Relaxed structures from a DFT study of interstitial H near the interface of nitrided SiO2 on 4H-SiC(11-20)

They can include metastable forms and reference structures, such as a clean host or a free molecule. Learned potentials proposed many of the starting structures, and made any amorphous part.

A periodic cell (C68H5N12O60Si107, charge +1), relaxed in r2SCAN:
252
Lattice="10.6618 0 0 0 10.0772 0 0.2082 1.0451 27.3764" pbc="T T T"
Si 2.625 0.177 0.584
C 2.713 2.136 0.559
Si 0.939 2.885 0.623
Si 8.003 0.408 0.711
Si 9.935 5.387 0.669
Si 6.178 7.824 0.698
C 6.288 9.697 0.696
Si 6.254 2.86 0.773
Si 4.572 5.291 0.773
Si 0.921 7.847 0.75
N 0.995 9.608 0.846
N 7.839 2.157 0.906
N 0.862 4.647 0.853
N 6.195 4.612 0.897
N 4.606 7.043 0.917
N 9.998 7.14 0.893
Si 0.057 0.249 2.15
C 0.029 2.132 2.125
C 8.92 4.672 2.12
C 7.185 7.177 2.144
C 3.607 9.667 2.127
C 8.948 9.705 2.148
Si 5.368 0.272 2.193
C 5.337 2.154 2.244
Si 3.571 2.747 2.196
Si 8.898 2.781 2.167
C 3.569 4.65 2.224
Si 1.803 5.271 2.198
Si 7.15 5.289 2.19
C 1.851 7.162 2.227
Si 3.633 7.77 2.199
Si 8.952 7.807 2.155
Si 2.711 0.222 3.701
Si 8.064 0.255 3.728
C 2.684 2.118 3.728
C 8.057 2.156 3.748
Si 0.903 2.742 3.715
C 0.916 4.637 3.747
Si 9.8 5.277 3.72
C 9.788 7.183 3.736
Si 0.858 7.832 3.695
Si 6.304 7.807 3.726
C 0.922 9.697 3.736
C 6.279 9.697 3.726
Si 6.264 2.772 3.758
C 6.276 4.668 3.76
Si 4.489 5.269 3.763
C 4.507 7.187 3.78
H 2.514 6.991 4.376
C 1.828 7.127 5.237
Si 0.048 0.246 5.282
Si 5.409 0.257 5.275
C 0.043 2.134 5.277
C 5.379 2.143 5.29
Si 3.595 2.745 5.278
Si 8.929 2.762 5.29
C 3.592 4.642 5.296
C 8.931 4.654 5.274
Si 1.794 5.187 5.303
Si 7.156 5.284 5.293
C 7.168 7.181 5.278
Si 8.937 7.807 5.284
Si 3.747 7.867 5.348
C 3.613 9.706 5.272
C 8.938 9.692 5.275
C 2.714 2.136 6.826
C 8.046 2.14 6.83
Si 0.932 2.742 6.828
Si 6.269 2.764 6.831
C 0.928 4.631 6.84
C 6.271 4.653 6.829
Si 4.494 5.268 6.836
Si 9.821 5.274 6.821
C 9.857 7.173 6.802
Si 0.952 7.817 6.846
Si 6.303 7.806 6.828
C 0.954 9.684 6.815
C 6.278 9.691 6.815
Si 2.726 10.328 6.832
Si 8.056 10.325 6.823
C 4.519 7.171 6.856
C 1.849 7.169 8.339
C 7.185 7.174 8.349
C 5.381 2.139 8.358
C 10.713 2.126 8.363
Si 3.605 2.758 8.377
Si 8.935 2.756 8.375
C 3.606 4.649 8.367
C 8.938 4.647 8.36
Si 1.831 5.269 8.371
Si 7.165 5.279 8.368
Si 3.623 7.805 8.39
Si 8.96 7.799 8.361
C 3.613 9.69 8.364
C 8.948 9.685 8.356
Si 5.393 10.324 8.36
Si 10.721 10.313 8.381
C 2.715 2.135 9.917
C 8.046 2.135 9.912
Si 0.935 2.75 9.913
Si 6.269 2.763 9.9
C 0.94 4.641 9.899
C 6.276 4.652 9.9
Si 4.502 5.28 9.909
Si 9.825 5.272 9.908
C 4.518 7.177 9.91
C 9.847 7.169 9.887
Si 0.959 7.794 9.898
Si 6.296 7.802 9.895
C 0.952 9.682 9.922
C 6.283 9.689 9.882
Si 2.727 10.318 9.922
Si 8.061 10.318 9.907
C 5.386 2.147 11.426
C 10.708 2.127 11.444
C 8.928 4.64 11.448
C 3.622 4.656 11.439
Si 1.837 5.265 11.438
Si 7.155 5.285 11.446
C 1.857 7.172 11.41
C 7.184 7.182 11.417
Si 8.97 7.799 11.432
C 8.945 9.69 11.442
Si 5.404 10.323 11.422
Si 8.924 2.745 11.471
Si 3.597 2.764 11.467
Si 3.638 7.799 11.461
C 3.616 9.695 11.459
Si 10.722 10.307 11.485
C 2.671 2.144 13.043
C 8.024 2.125 13.044
Si 0.895 2.72 13.019
Si 6.256 2.771 12.989
C 0.935 4.624 12.979
C 6.27 4.66 13.019
Si 4.486 5.289 13.006
Si 9.848 5.282 12.966
C 4.559 7.172 13.018
C 9.893 7.169 12.957
Si 1 7.788 12.976
Si 6.324 7.798 12.983
C 6.298 9.692 12.955
Si 2.71 10.337 13.015
Si 8.075 10.298 13.018
C 0.956 9.676 13.078
N 2.019 7.104 14.234
N 10.579 2.002 14.327
N 5.228 2.141 14.259
N 3.495 4.624 14.314
N 7.329 7.137 14.276
N 9.016 9.578 14.348
Si 1.886 5.37 14.418
Si 8.941 7.816 14.443
Si 5.353 10.454 14.381
Si 8.996 2.765 14.547
Si 3.648 2.872 14.48
C 9.002 4.668 14.549
Si 7.245 5.377 14.474
Si 3.594 7.821 14.488
C 3.655 9.686 14.488
Si 10.604 10.327 14.573
H 3.146 10.041 15.395
O 6.359 10.11 15.584
O 0.922 5.153 15.731
O 9.652 7.109 15.748
H 8.413 2.266 15.81
O 6.458 4.925 15.808
Si 9.982 5.498 15.925
O 4.184 7.311 15.909
O 3.145 2.517 16.002
O 0.448 9.887 16.081
O 4.154 4.675 17.128
Si 5.737 5.042 17.235
Si 6.399 10.009 17.169
Si 3.334 3.315 17.424
O 9.534 5.049 17.411
Si 4.639 7.588 17.436
O 5.136 9.114 17.62
O 7.778 9.327 17.59
Si 0.533 9.964 17.719
O 6.412 1.407 17.774
O 5.843 6.559 17.768
O 0.384 1.438 18.114
O 1.895 3.571 18.082
O 6.409 3.991 18.252
O 1.959 9.432 18.264
O 4.22 2.497 18.515
O 3.423 7.327 18.465
O 10.083 9.133 18.571
Si 5.829 2.557 18.72
Si 0.936 2.652 19.01
Si 9.867 5.013 18.994
Si 8.529 9.27 19.014
O 0.427 6.035 19.316
Si 2.743 8.502 19.342
O 10.314 3.526 19.445
O 7.885 8.011 19.795
O 8.61 5.479 19.913
O 8.267 10.577 19.947
O 3.943 9.308 20.061
O 6.306 2.319 20.228
O 1.806 2.137 20.268
O 1.781 7.906 20.5
Si 0.656 6.782 20.74
Si 8.427 6.855 20.771
Si 7.207 1.192 20.965
O 9.895 7.391 21.236
Si 4.558 9.774 21.474
O 6.144 10.137 21.462
Si 2.345 1.822 21.741
O 3.741 1.034 21.844
O 1.037 5.706 21.899
O 7.457 6.62 22.035
O 8.056 1.949 22.126
O 1.17 0.961 22.469
O 4.293 8.581 22.537
O 2.633 3.16 22.617
O 9.678 4.111 22.64
O 6.997 4.208 22.94
Si 8.323 3.27 23.031
Si 0.177 5.15 23.156
Si 6.831 5.786 23.287
O 5.296 6.299 23.558
Si 4.937 7.877 23.832
O 10.175 6.361 23.973
O 6.391 8.529 24.049
Si 1.018 10.835 24.062
Si 2.304 3.384 24.182
O 1.193 4.537 24.248
O 10.132 10.706 24.442
O 1.904 9.579 24.525
O 8.585 2.785 24.566
O 7.679 5.978 24.669
O 1.646 2.05 24.819
O 7.555 10.521 25.028
O 3.591 3.743 25.081
Si 9.087 6.652 25.105
O 4.015 8.219 25.139
O 8.88 8.253 25.062
Si 8.892 1.331 25.185
Si 7.425 8.93 25.191
Si 2.853 9.167 25.758
Si 4.033 3.997 26.604
O 9.523 6.116 26.578
O 6.885 8.396 26.619
O 3.391 10.487 26.616
O 9.168 1.324 26.778
O 5.584 3.479 26.827
H 0.399 3.621 26.77
O 4.095 5.625 26.847
O 1.896 8.363 26.798
H 5.957 11.089 27.181

A periodic cell (C68H5N12O60Si107, net moment 1 μB), relaxed in r2SCAN:
252
Lattice="10.6618 0 0 0 10.0772 0 0.2082 1.0451 27.3764" pbc="T T T"
Si 2.646 0.176 0.594
C 2.726 2.134 0.561
Si 0.951 2.88 0.635
Si 8.023 0.392 0.718
Si 9.952 5.379 0.691
Si 6.192 7.813 0.688
C 6.312 9.686 0.691
Si 6.27 2.848 0.777
Si 4.586 5.288 0.768
Si 0.934 7.847 0.772
N 7.854 2.138 0.9
N 0.878 4.642 0.855
N 6.207 4.6 0.889
N 4.629 7.038 0.878
N 10.018 7.129 0.933
N 1.014 9.605 0.86
C 0.043 2.128 2.132
C 8.918 4.641 2.111
C 7.174 7.166 2.13
C 3.645 9.68 2.107
Si 0.077 0.242 2.169
Si 5.394 0.269 2.192
C 5.358 2.148 2.245
Si 3.592 2.75 2.202
Si 8.909 2.762 2.168
C 3.585 4.644 2.218
Si 1.82 5.271 2.205
Si 7.155 5.277 2.189
C 1.926 7.14 2.167
Si 3.686 7.769 2.196
Si 8.926 7.795 2.155
C 8.966 9.693 2.156
Si 2.764 0.232 3.712
Si 8.075 0.241 3.737
C 2.709 2.14 3.731
Si 0.922 2.756 3.726
C 0.915 4.667 3.75
Si 9.765 5.227 3.728
H 10.618 7.39 3.741
Si 6.302 7.795 3.734
Si 1.583 8.028 3.747
C 6.293 9.689 3.731
C 0.948 9.756 3.742
C 8.07 2.141 3.752
Si 6.28 2.765 3.765
C 6.289 4.656 3.76
Si 4.501 5.272 3.762
C 9.572 7.093 3.754
C 4.538 7.168 3.764
Si 0.062 0.241 5.293
Si 5.413 0.248 5.285
C 0.052 2.135 5.283
C 5.393 2.14 5.294
Si 8.935 2.745 5.301
Si 3.609 2.759 5.281
C 3.606 4.647 5.294
C 8.922 4.623 5.293
Si 1.825 5.275 5.287
Si 7.154 5.276 5.302
C 1.884 7.163 5.334
C 7.141 7.172 5.301
Si 3.664 7.816 5.299
Si 8.895 7.797 5.324
C 3.641 9.709 5.289
C 8.948 9.682 5.285
C 2.721 2.14 6.827
C 8.05 2.128 6.841
Si 0.944 2.759 6.824
Si 6.274 2.76 6.834
C 0.943 4.648 6.828
C 6.271 4.647 6.839
Si 4.496 5.282 6.835
Si 9.829 5.274 6.821
C 9.837 7.171 6.822
Si 0.951 7.802 6.827
Si 6.275 7.799 6.838
C 0.956 9.688 6.831
C 6.286 9.687 6.826
Si 2.735 10.325 6.826
Si 8.06 10.315 6.833
C 4.514 7.176 6.852
C 5.383 2.137 8.365
C 10.719 2.133 8.366
Si 3.607 2.762 8.373
Si 8.941 2.756 8.376
C 8.941 4.645 8.366
C 3.607 4.651 8.371
Si 1.831 5.28 8.366
Si 7.167 5.281 8.369
C 1.838 7.175 8.361
C 7.179 7.174 8.361
Si 3.615 7.801 8.375
Si 8.954 7.795 8.367
C 3.614 9.691 8.371
C 8.954 9.684 8.369
Si 0.066 10.317 8.379
Si 5.392 10.321 8.36
C 2.716 2.136 9.921
C 8.048 2.135 9.919
Si 0.937 2.754 9.911
Si 6.27 2.763 9.9
C 0.942 4.643 9.904
C 6.276 4.652 9.906
Si 4.501 5.282 9.905
Si 9.827 5.273 9.907
C 4.513 7.179 9.913
C 9.845 7.169 9.899
Si 0.96 7.794 9.9
Si 6.291 7.8 9.896
C 0.953 9.684 9.931
C 6.284 9.688 9.89
Si 2.729 10.317 9.919
Si 8.062 10.317 9.908
C 5.387 2.148 11.432
C 10.709 2.129 11.449
C 3.623 4.657 11.443
Si 1.837 5.267 11.436
Si 7.155 5.285 11.445
C 1.855 7.174 11.423
C 7.183 7.182 11.426
Si 8.97 7.798 11.434
Si 5.404 10.323 11.422
Si 8.925 2.746 11.47
Si 3.598 2.765 11.464
C 8.928 4.64 11.454
Si 3.636 7.799 11.458
C 3.617 9.696 11.465
C 8.946 9.69 11.451
Si 10.724 10.308 11.483
C 2.671 2.144 13.047
C 8.024 2.125 13.049
Si 0.896 2.721 13.018
Si 6.256 2.771 12.988
C 0.936 4.625 12.983
C 6.27 4.66 13.024
Si 4.486 5.29 13.005
Si 9.849 5.282 12.965
C 4.558 7.172 13.024
C 9.893 7.17 12.966
Si 1.001 7.788 12.98
Si 6.324 7.797 12.984
C 6.299 9.692 12.961
Si 2.712 10.337 13.014
Si 8.076 10.298 13.019
C 0.957 9.676 13.085
N 2.019 7.105 14.247
N 10.58 2.004 14.333
N 5.229 2.142 14.266
N 3.496 4.625 14.32
N 7.328 7.138 14.284
Si 1.886 5.37 14.418
Si 8.941 7.816 14.445
N 9.015 9.579 14.357
Si 5.353 10.455 14.38
Si 8.996 2.765 14.546
Si 3.648 2.873 14.477
Si 7.245 5.378 14.473
Si 3.594 7.821 14.487
C 3.656 9.686 14.492
C 9.002 4.668 14.553
Si 10.604 10.328 14.571
H 3.146 10.041 15.398
O 6.356 10.114 15.59
O 0.922 5.153 15.737
H 8.416 2.271 15.814
O 6.465 4.926 15.816
O 9.649 7.11 15.756
Si 9.983 5.498 15.923
O 4.188 7.315 15.913
O 3.148 2.518 16.005
O 0.448 9.892 16.087
O 4.158 4.679 17.135
Si 5.742 5.045 17.237
Si 6.4 10.011 17.172
Si 3.338 3.318 17.421
O 9.539 5.05 17.415
Si 4.642 7.59 17.437
O 5.141 9.114 17.631
O 7.78 9.331 17.596
Si 0.536 9.969 17.721
O 6.416 1.407 17.785
O 5.845 6.56 17.776
O 0.39 1.442 18.125
O 1.901 3.577 18.085
O 6.41 3.994 18.259
O 1.961 9.436 18.271
O 4.222 2.499 18.516
O 3.427 7.331 18.469
O 10.086 9.141 18.578
Si 5.831 2.56 18.724
Si 0.945 2.658 19.014
Si 9.874 5.018 18.995
Si 8.532 9.276 19.018
O 0.433 6.042 19.318
Si 2.748 8.506 19.345
O 10.323 3.534 19.452
O 7.892 8.017 19.802
O 8.618 5.485 19.916
O 8.27 10.584 19.951
O 3.948 9.31 20.066
O 6.307 2.323 20.233
O 1.819 2.147 20.27
O 1.787 7.908 20.505
Si 0.662 6.784 20.744
Si 8.434 6.859 20.777
Si 7.21 1.198 20.971
O 9.902 7.397 21.239
Si 4.564 9.773 21.48
O 6.15 10.139 21.463
Si 2.356 1.828 21.745
O 3.752 1.037 21.844
O 1.043 5.706 21.898
O 7.465 6.623 22.039
O 8.06 1.957 22.128
O 1.18 0.965 22.462
O 4.302 8.578 22.537
O 2.649 3.164 22.619
O 9.691 4.11 22.641
O 7.011 4.215 22.946
Si 8.335 3.274 23.04
Si 0.189 5.149 23.163
Si 6.844 5.792 23.299
O 5.307 6.301 23.562
Si 4.94 7.878 23.843
O 10.185 6.358 23.974
O 6.393 8.534 24.048
Si 1.029 10.835 24.058
Si 2.322 3.385 24.189
O 1.212 4.539 24.246
O 10.141 10.713 24.427
O 1.92 9.58 24.508
O 8.601 2.789 24.572
O 7.695 5.984 24.674
O 1.653 2.051 24.811
O 8.896 8.262 25.028
O 7.568 10.527 25.003
O 3.609 3.736 25.084
Si 9.104 6.662 25.114
O 4.008 8.215 25.137
Si 8.906 1.33 25.188
Si 7.44 8.937 25.181
Si 2.847 9.167 25.765
Si 4.046 3.99 26.615
O 9.541 6.139 26.583
O 6.924 8.397 26.607
O 3.39 10.486 26.608
O 9.184 1.304 26.775
O 5.597 3.468 26.827
H 0.413 3.615 26.778
O 4.111 5.618 26.837
O 1.863 8.374 26.78
H 5.981 11.09 27.182

A periodic cell (C68H5N12O60Si107, charge +1), relaxed in HSE06:
252
Lattice="10.6618 0 0 0 10.0772 0 0.2082 1.0451 27.3764" pbc="T T T"
Si 2.651 0.173 0.606
C 2.728 2.122 0.57
Si 0.947 2.852 0.631
Si 8.025 0.406 0.727
Si 9.951 5.377 0.686
Si 6.242 7.814 0.705
C 6.316 9.687 0.709
Si 6.271 2.847 0.791
N 0.872 4.618 0.839
Si 4.609 5.27 0.775
Si 0.932 7.863 0.814
N 7.855 2.15 0.925
N 6.223 4.597 0.909
N 4.668 7.028 0.89
N 1.025 9.592 0.902
N 10.049 7.126 0.953
C 0.041 2.126 2.139
C 8.94 4.667 2.132
C 3.632 9.659 2.131
Si 0.066 0.249 2.188
Si 5.396 0.264 2.207
Si 3.591 2.728 2.204
Si 8.909 2.774 2.188
C 3.595 4.628 2.217
Si 1.823 5.185 2.177
Si 7.169 5.279 2.208
C 7.215 7.167 2.163
Si 3.744 7.776 2.166
Si 8.976 7.803 2.196
C 8.965 9.7 2.165
C 5.353 2.14 2.254
C 1.944 7.097 2.26
H 2.272 6.957 3.309
Si 2.732 0.218 3.723
Si 8.07 0.252 3.745
C 2.694 2.114 3.728
Si 0.918 2.744 3.73
C 0.938 4.645 3.742
Si 9.819 5.272 3.734
Si 6.309 7.799 3.742
C 6.29 9.689 3.736
C 8.065 2.152 3.759
Si 6.273 2.765 3.772
C 6.288 4.66 3.764
Si 4.501 5.266 3.765
C 4.52 7.177 3.759
C 9.803 7.181 3.767
C 0.933 9.709 3.755
Si 0.837 7.872 3.872
Si 5.398 0.243 5.282
Si 0.049 0.258 5.314
C 0.048 2.141 5.281
C 5.38 2.137 5.291
Si 3.599 2.75 5.282
Si 8.934 2.764 5.301
C 3.602 4.646 5.288
C 8.94 4.653 5.277
Si 1.822 5.264 5.295
Si 7.163 5.281 5.3
C 1.831 7.18 5.289
C 7.168 7.176 5.284
Si 3.629 7.809 5.301
Si 8.928 7.806 5.318
C 3.615 9.69 5.269
C 8.943 9.692 5.286
C 2.715 2.136 6.82
C 8.045 2.14 6.831
Si 0.94 2.759 6.828
Si 6.268 2.762 6.832
C 0.939 4.649 6.824
C 6.272 4.651 6.827
Si 4.496 5.276 6.832
Si 9.827 5.28 6.827
C 4.499 7.173 6.826
C 9.835 7.176 6.827
Si 0.945 7.802 6.849
Si 6.275 7.801 6.824
C 0.946 9.689 6.833
C 6.275 9.689 6.815
Si 2.723 10.321 6.825
Si 8.05 10.324 6.832
C 7.169 7.175 8.345
C 5.378 2.138 8.354
C 10.711 2.135 8.357
Si 3.604 2.759 8.371
Si 8.934 2.759 8.374
C 3.605 4.649 8.358
C 8.937 4.648 8.356
Si 1.831 5.277 8.366
Si 7.163 5.282 8.366
C 1.841 7.172 8.355
Si 3.615 7.801 8.371
Si 8.943 7.799 8.367
C 3.609 9.689 8.357
C 8.943 9.688 8.359
Si 5.386 10.322 8.356
Si 10.718 10.32 8.384
C 2.71 2.135 9.908
C 8.041 2.135 9.906
Si 0.932 2.753 9.905
Si 6.265 2.763 9.892
C 0.937 4.642 9.891
C 6.272 4.651 9.893
Si 4.499 5.281 9.897
Si 9.823 5.274 9.902
C 4.511 7.177 9.897
C 9.841 7.17 9.884
Si 0.955 7.795 9.896
Si 6.286 7.801 9.886
C 0.948 9.684 9.921
C 6.279 9.689 9.877
Si 2.723 10.317 9.912
Si 8.055 10.32 9.903
C 5.38 2.146 11.414
C 10.702 2.127 11.432
C 8.923 4.639 11.438
C 3.618 4.655 11.425
Si 1.834 5.266 11.426
Si 7.151 5.285 11.435
C 1.853 7.173 11.405
C 7.18 7.181 11.405
Si 3.633 7.798 11.447
Si 8.966 7.799 11.423
C 3.613 9.694 11.447
C 8.942 9.69 11.435
Si 5.399 10.323 11.413
Si 8.919 2.745 11.461
Si 3.592 2.763 11.456
Si 10.718 10.308 11.478
C 9.893 7.168 12.942
C 6.297 9.691 12.944
C 2.665 2.143 13.029
C 8.018 2.125 13.03
Si 0.889 2.717 13.003
Si 6.249 2.768 12.972
C 0.93 4.622 12.962
C 6.265 4.659 13.005
Si 4.481 5.288 12.989
Si 9.844 5.282 12.95
C 4.557 7.17 13.002
Si 0.999 7.787 12.962
Si 6.322 7.795 12.966
Si 2.707 10.336 12.997
Si 8.073 10.297 13.006
C 0.953 9.676 13.069
N 5.22 2.138 14.239
N 2.019 7.102 14.216
N 10.572 1.999 14.306
N 3.489 4.622 14.293
N 7.33 7.134 14.253
N 9.015 9.575 14.333
Si 1.882 5.37 14.395
Si 8.939 7.813 14.421
Si 5.348 10.455 14.364
Si 8.994 2.765 14.525
Si 3.642 2.873 14.462
C 9 4.667 14.532
Si 7.244 5.379 14.455
Si 3.59 7.82 14.467
C 3.651 9.685 14.468
Si 10.6 10.327 14.559
H 3.142 10.04 15.373
O 6.342 10.115 15.578
O 0.918 5.157 15.707
O 9.646 7.109 15.725
H 8.415 2.27 15.791
O 6.462 4.934 15.794
Si 9.982 5.503 15.903
O 4.174 7.318 15.892
O 3.148 2.524 15.987
O 0.446 9.899 16.073
O 4.156 4.671 17.111
Si 5.735 5.044 17.216
Si 6.381 10.007 17.161
Si 3.337 3.314 17.41
O 9.547 5.067 17.396
Si 4.627 7.586 17.417
O 5.119 9.111 17.608
O 7.751 9.323 17.599
Si 0.534 9.963 17.71
O 6.405 1.403 17.768
O 5.829 6.559 17.751
O 0.408 1.434 18.116
O 1.909 3.562 18.09
O 6.407 3.992 18.231
O 1.944 9.41 18.275
O 3.415 7.317 18.446
O 4.224 2.5 18.5
O 10.067 9.15 18.551
Si 5.831 2.562 18.703
Si 0.939 2.652 19.01
Si 9.87 5.013 18.976
Si 8.522 9.282 19.009
O 0.436 6.015 19.326
Si 2.738 8.478 19.339
O 10.306 3.523 19.416
O 7.907 8.023 19.806
O 8.614 5.486 19.892
O 8.268 10.587 19.944
O 3.944 9.266 20.067
O 6.309 2.327 20.211
O 1.77 2.148 20.299
O 1.789 7.874 20.504
Si 0.665 6.754 20.749
Si 8.439 6.852 20.763
Si 7.204 1.204 20.953
O 9.907 7.364 21.246
O 6.147 10.141 21.442
Si 4.566 9.77 21.46
Si 2.354 1.808 21.746
O 3.758 1.039 21.796
O 1.044 5.682 21.911
O 7.465 6.618 22.025
O 8.037 1.963 22.123
O 1.227 0.91 22.502
O 2.656 3.134 22.632
O 4.303 8.611 22.56
O 9.669 4.11 22.655
Si 8.31 3.275 23.035
O 6.992 4.222 22.952
Si 0.185 5.127 23.167
Si 6.841 5.802 23.284
O 5.31 6.322 23.561
Si 4.941 7.893 23.846
O 10.212 6.339 24.002
O 6.388 8.543 24.085
Si 1.033 10.816 24.091
Si 2.326 3.36 24.191
O 1.193 4.488 24.249
O 10.138 10.749 24.439
O 8.562 2.792 24.571
O 1.836 9.533 24.63
O 7.699 5.996 24.66
O 1.696 2.017 24.833
O 8.908 8.261 25.024
O 7.572 10.523 25.041
O 3.602 3.739 25.096
Si 9.107 6.661 25.103
O 4.005 8.222 25.149
Si 8.896 1.348 25.193
Si 7.457 8.934 25.192
Si 2.859 9.153 25.81
Si 4.052 3.985 26.616
O 9.53 6.157 26.592
O 6.974 8.395 26.636
O 3.398 10.486 26.635
O 9.18 1.335 26.785
O 5.599 3.467 26.846
H 0.413 3.581 26.777
O 4.122 5.61 26.855
O 1.975 8.349 26.925
H 5.986 11.075 27.193
